Relaxed structures: Fm-3m AgCl(100) on Fm-3m BaO(100)

1 cell of AgCl(100) on 1 of BaO(100), with [01-1] along [011]; the film is strained by +0.3% and +0.3% in the plane and −0.1% along its normal. The learned potential PET-MAD placed the film on the substrate, for up to three pairs of terminations. DFT then relaxed up to 6 Å on each side of the interface, with the rest of the substrate held and the rest of the film rigid, and the same atoms of each slab alone.

The interface (8 Ag, 7 Ba, 8 Cl and 7 O atoms), relaxed in r2SCAN+rVV10:
30
Lattice="3.9007 0 0 0 3.9007 0 0 0 51.84" pbc="T T F"
Ba 3.9 3.9 6.551
O 1.946 1.942 6.69
O 3.893 0.004 9.223
Ba 1.953 1.954 9.281
Ba 0 0 12.061
O 1.95 1.95 12.061
O 0 0 14.82
Ba 1.95 1.95 14.82
Ba 0 0 17.578
O 1.95 1.95 17.578
Ba 1.952 1.945 20.337
O 3.899 3.9 20.344
O 1.954 1.944 23.041
Ba 0.001 3.893 23.097
Ag 1.956 1.941 25.427
Cl 0.007 3.889 26.075
Cl 1.956 1.938 28.597
Ag 3.9 0.007 28.761
Ag 1.994 1.804 31.414
Cl 0.044 3.755 31.414
Cl 1.994 1.804 34.164
Ag 0.044 3.755 34.164
Ag 1.994 1.804 36.913
Cl 0.044 3.755 36.913
Cl 1.994 1.804 39.663
Ag 0.044 3.755 39.663
Cl 0.072 3.771 42.376
Ag 2.023 1.817 42.503
Ag 0.058 3.768 45.07
Cl 2.008 1.823 45.277

The strained slab of Fm-3m AgCl(100) alone (8 Ag and 8 Cl atoms), relaxed in r2SCAN+rVV10:
16
Lattice="3.9007 0 0 0 3.9007 0 0 0 33.6" pbc="T T F"
Cl 3.786 3.815 7.095
Ag 1.809 1.88 7.273
Ag 0.064 3.71 9.88
Cl 2.009 1.763 9.959
Ag 2.004 1.758 12.679
Cl 0.054 3.708 12.679
Cl 2.004 1.758 15.428
Ag 0.054 3.708 15.428
Ag 2.004 1.758 18.178
Cl 0.054 3.708 18.178
Cl 2.004 1.758 20.927
Ag 0.054 3.708 20.927
Cl 0.082 3.724 23.641
Ag 2.033 1.77 23.767
Ag 0.068 3.721 26.335
Cl 2.018 1.776 26.542
